Relaxed structures: Pa-3 PtAs2(100) on Pm-3m BaSnO3(100)

1 cell of PtAs2(100) on 2 of BaSnO3(100), with [001] along [011]; the film is strained by −2.7% and −2.7% in the plane and +1.7% along its normal. The learned potential PET-MAD placed the film on the substrate, for up to three pairs of terminations. DFT then relaxed up to 6 Å on each side of the interface, with the rest of the substrate held and the rest of the film rigid, and the same atoms of each slab alone.

The interface (32 As, 10 Ba, 30 O, 16 Pt and 10 Sn atoms), relaxed in r2SCAN+rVV10:
98
Lattice="4.1233 4.1233 0 -4.1233 4.1233 0 0 0 57.6" pbc="T T F"
O 2.059 2.06 7.158
O 2.059 6.183 7.158
Ba -4.122 4.122 7.282
Ba 0.001 4.122 7.282
O 0 2.06 9.218
O -2.061 4.122 9.219
O 2.062 4.122 9.219
Sn -2.063 6.183 9.197
O 0 6.183 9.218
Sn 2.061 6.183 9.197
O -2.063 2.062 11.268
O 2.061 2.062 11.268
Ba -0.003 4.12 11.297
Ba 4.121 4.12 11.297
Sn -2.062 2.062 13.331
O 0 2.062 13.331
Sn 2.062 2.062 13.331
O -2.062 4.123 13.331
O 2.062 4.123 13.331
O 0 6.185 13.331
Ba 0 0 15.393
O -2.062 2.062 15.393
O 2.062 2.062 15.393
Ba 0 4.123 15.393
Sn -2.062 2.062 17.454
O 0 2.062 17.454
Sn 2.062 2.062 17.454
O -2.062 4.123 17.454
O 2.062 4.123 17.454
O 0 6.185 17.454
Ba 0 0 19.516
O -2.062 2.062 19.516
O 2.062 2.062 19.516
Ba 0 4.123 19.516
O 0 2.091 21.49
O 2.091 4.123 21.49
Sn -2.048 2.052 21.586
Sn 2.052 2.076 21.586
O -2.072 4.125 21.614
O 0.001 6.175 21.614
Ba 0.02 0.031 23.536
Ba 0.03 4.144 23.536
O 1.864 2.201 23.674
O 2.2 5.987 23.674
O -1.852 4.082 25.268
O -0.042 6.395 25.268
Sn -1.936 6.028 25.739
Sn 1.904 6.311 25.739
O -0.165 1.289 25.952
O 1.289 3.959 25.952
As -0.065 1.046 27.748
As 1.046 4.059 27.748
Pt -2.126 6.116 28.407
Pt 1.992 6.121 28.407
As -1.037 4.059 29.005
As -0.065 7.21 29.005
As 1.047 1.984 30.714
As 1.984 5.171 30.714
Pt -0.076 4.043 31.386
Pt 4.042 4.047 31.386
As -2.138 2.945 32.126
As -1.179 6.108 32.127
As -0.08 0.863 33.693
As 0.863 4.049 33.692
Pt -2.14 6.103 34.426
Pt 1.982 6.104 34.426
As -1.02 4.035 35.158
As -0.078 7.224 35.157
As 1.04 1.974 36.741
As 1.981 5.16 36.743
Pt -0.081 4.041 37.477
Pt 4.041 4.042 37.475
As -2.145 2.923 38.206
As -1.201 6.111 38.208
As -0.08 0.863 39.793
As 0.863 4.049 39.792
Pt -2.14 6.103 40.526
Pt 1.982 6.104 40.526
As -1.02 4.035 41.258
As -0.078 7.224 41.256
As 1.04 1.974 42.841
As 1.981 5.16 42.842
Pt -0.081 4.041 43.576
Pt 4.041 4.042 43.574
As -2.145 2.923 44.306
As -1.201 6.111 44.308
As -0.087 0.872 45.892
As 0.869 4.038 45.893
Pt 1.97 1.975 46.621
Pt 1.971 6.095 46.621
As -1.035 4.028 47.33
As -0.098 7.216 47.331
As 1.056 1.979 49.014
As 1.976 5.186 49.015
Pt -0.132 4.071 49.551
Pt -0.061 8.118 49.553
As -2.128 2.992 50.443
As -1.136 6.122 50.441

The strained slab of Pa-3 PtAs2(100) alone (32 As and 16 Pt atoms), relaxed in r2SCAN+rVV10:
48
Lattice="4.1233 4.1233 0 -4.1233 4.1233 0 0 0 36" pbc="T T F"
As 0.028 1.003 6.555
As 1.001 4.153 6.554
Pt 2.001 2.076 7.481
Pt 2.073 6.127 7.481
As -0.929 4.104 8.001
As -0.021 7.32 8.002
As 1.025 1.967 9.664
As 1.965 5.151 9.663
Pt -0.085 4.05 10.377
Pt -0.075 8.162 10.378
As -2.139 2.932 11.112
As -1.194 6.109 11.113
As -0.075 0.869 12.693
As 0.868 4.055 12.692
Pt -2.135 6.11 13.426
Pt 1.987 6.11 13.426
As -1.015 4.041 14.158
As -0.072 7.23 14.157
As 1.045 1.98 15.741
As 1.986 5.166 15.743
Pt -0.076 4.048 16.477
Pt 4.046 4.048 16.474
As -2.139 2.929 17.206
As -1.196 6.118 17.208
As -0.075 0.869 18.793
As 0.868 4.055 18.792
Pt -2.135 6.11 19.526
Pt 1.987 6.11 19.526
As -1.015 4.041 20.258
As -0.072 7.23 20.256
As 1.045 1.98 21.841
As 1.986 5.166 21.842
Pt -0.076 4.048 22.576
Pt 4.046 4.048 22.574
As -2.139 2.929 23.306
As -1.196 6.118 23.308
As -0.082 0.878 24.892
As 0.874 4.045 24.893
Pt 1.976 1.981 25.621
Pt 1.976 6.101 25.621
As -1.03 4.034 26.33
As -0.093 7.223 26.331
As 1.061 1.986 28.014
As 1.981 5.192 28.015
Pt -0.126 4.078 28.551
Pt -0.056 8.124 28.553
As -2.122 2.999 29.443
As -1.131 6.128 29.441

The interface (32 As, 10 Ba, 30 O, 16 Pt and 10 Sn atoms), relaxed in r2SCAN+rVV10:
98
Lattice="4.1233 4.1233 0 -4.1233 4.1233 0 0 0 57.6" pbc="T T F"
O -0.001 2.059 6.871
Sn 2.06 2.06 6.89
O -2.059 4.122 6.871
O 2.064 4.122 6.871
O -0.001 6.182 6.871
Sn 2.06 6.184 6.89
Ba -0.002 4.12 8.862
O -2.062 6.184 8.916
O 2.062 6.184 8.916
Ba -0.002 8.243 8.862
O 0.001 2.061 10.972
O -2.059 4.122 10.973
O 2.064 4.122 10.973
Sn -2.061 6.183 10.978
O 0.001 6.184 10.972
Sn 2.062 6.183 10.978
Ba 0 0 13.032
O -2.062 2.062 13.032
O 2.062 2.062 13.032
Ba 0 4.123 13.032
Sn -2.062 2.062 15.094
O 0 2.062 15.094
Sn 2.062 2.062 15.094
O -2.062 4.123 15.094
O 2.062 4.123 15.094
O 0 6.185 15.094
Ba 0 0 17.156
O -2.062 2.062 17.156
O 2.062 2.062 17.156
Ba 0 4.123 17.156
Sn -2.062 2.062 19.217
O 0 2.062 19.217
Sn 2.062 2.062 19.217
O -2.062 4.123 19.217
O 2.062 4.123 19.217
O 0 6.185 19.217
Ba 4.122 4.124 21.245
O -2.071 2.078 21.338
Ba 0.003 4.12 21.259
O -2.048 6.159 21.256
Sn -2.057 6.182 23.261
O 0.048 2.076 23.397
O 2.054 4.076 23.367
O -0.044 6.196 23.445
Sn 2.056 6.189 23.404
O -2.055 4.167 23.457
Ba -0.062 0.076 25.373
O 2.114 6.082 25.37
Ba 0.018 4.126 25.488
O 2.03 2.059 26.107
As -1.728 6.184 27.907
As -2.748 3.035 28.025
Pt -0.742 4.104 28.745
Pt 3.418 4.08 28.746
As 0.375 2.012 29.309
As 1.333 5.178 29.337
As -1.732 3.946 31.024
As -0.757 7.123 31.006
Pt 1.297 1.903 31.708
Pt 1.297 6.01 31.744
As -0.762 0.769 32.451
As 0.173 3.963 32.452
As -1.894 6.013 34.029
As 1.286 6.95 34.03
Pt -0.773 3.944 34.763
Pt 3.349 3.945 34.763
As 0.347 1.876 35.494
As 1.289 5.065 35.493
As -1.717 3.939 37.078
As -0.776 7.124 37.079
Pt 1.286 1.882 37.813
Pt 1.284 6.006 37.811
As 0.166 3.952 38.544
As 3.346 4.887 38.542
As -1.894 6.013 40.129
As 1.286 6.95 40.13
Pt -0.773 3.944 40.862
Pt 3.349 3.945 40.863
As 0.347 1.876 41.594
As 1.289 5.065 41.593
As -1.717 3.939 43.177
As -0.776 7.124 43.179
Pt 1.286 1.882 43.913
Pt 1.284 6.006 43.911
As 0.166 3.952 44.644
As 3.346 4.887 44.642
As -1.888 6.003 46.229
As 1.28 6.96 46.228
Pt -0.786 3.939 46.958
Pt 3.338 3.936 46.958
As 0.332 1.869 47.667
As 1.269 5.058 47.668
As -1.701 3.944 49.351
As -0.78 7.15 49.351
Pt 1.235 1.912 49.888
Pt 1.306 5.959 49.89
As -0.761 0.834 50.779
As 0.231 3.963 50.778
